Relaxed structures: R-3m Bi2Te3(0001) on C2/c YNbO4(010)

5 cells of Bi2Te3(0001) on 3 of YNbO4(010), with [10-10] along [102]; the film is strained by +0.7% and −4.7% in the plane and +2.5% along its normal. The learned potential PET-MAD placed the film on the substrate, for up to three pairs of terminations. DFT then relaxed up to 6 Å on each side of the interface, with the rest of the substrate held and the rest of the film rigid, and the same atoms of each slab alone.

The strained slab of R-3m Bi2Te3(0001) alone (30 Bi and 45 Te atoms), relaxed in r2SCAN+rVV10:
75
Lattice="5.4743 5.2699 0 -9.7445 5.2699 0 0 0 43.2" pbc="T T F"
Te -2.506 1.41 6.968
Te 1.633 2.464 6.968
Te -5.31 4.571 6.969
Te -1.17 5.626 6.968
Te -3.975 8.788 6.969
Bi -0.731 3.173 8.718
Bi 3.407 4.227 8.719
Bi -7.674 5.281 8.718
Bi -3.535 6.334 8.717
Bi 0.605 7.387 8.718
Te -0.308 0.718 10.819
Te -3.111 3.878 10.816
Te 1.028 4.934 10.818
Te -5.914 7.041 10.817
Te -1.776 8.095 10.817
Bi 1.444 2.478 12.893
Bi -5.498 4.585 12.893
Bi -1.359 5.64 12.893
Bi 2.78 6.694 12.893
Bi -4.162 8.802 12.893
Te -0.907 3.183 14.658
Te 3.232 4.237 14.658
Te -7.848 5.291 14.658
Te -3.71 6.345 14.658
Te 0.429 7.399 14.658
Te -0.293 0.716 17.751
Te -3.096 3.878 17.751
Te 1.043 4.932 17.751
Te -5.899 7.04 17.751
Te -1.76 8.094 17.751
Bi 1.497 2.478 19.513
Bi -5.444 4.586 19.513
Bi -1.306 5.64 19.513
Bi 2.833 6.694 19.513
Bi -4.109 8.802 19.513
Te -0.845 3.179 21.597
Te 3.294 4.233 21.597
Te -7.787 5.287 21.597
Te -3.648 6.341 21.597
Te 0.491 7.395 21.597
Bi -0.381 0.721 23.681
Bi -3.184 3.883 23.681
Bi 0.955 4.937 23.681
Bi -5.987 7.045 23.681
Bi -1.848 8.099 23.681
Te 1.407 2.48 25.447
Te -5.535 4.588 25.447
Te -1.396 5.642 25.447
Te 2.743 6.696 25.447
Te -4.199 8.804 25.447
Te -0.782 3.175 28.54
Te 3.357 4.229 28.54
Te -7.723 5.283 28.54
Te -3.585 6.337 28.54
Te 0.554 7.391 28.54
Bi -0.328 0.721 30.302
Bi -3.131 3.883 30.302
Bi 1.008 4.937 30.302
Bi -5.934 7.045 30.302
Bi -1.795 8.099 30.302
Te 1.432 2.484 32.376
Te -5.51 4.592 32.376
Te -1.371 5.646 32.376
Te 2.768 6.7 32.376
Te -4.174 8.808 32.376
Bi -0.946 3.194 34.48
Bi 3.193 4.248 34.48
Bi -7.888 5.302 34.48
Bi -3.749 6.356 34.48
Bi 0.389 7.41 34.48
Te -0.512 0.741 36.232
Te -3.315 3.903 36.232
Te 0.824 4.957 36.232
Te -6.118 7.065 36.232
Te -1.979 8.119 36.232
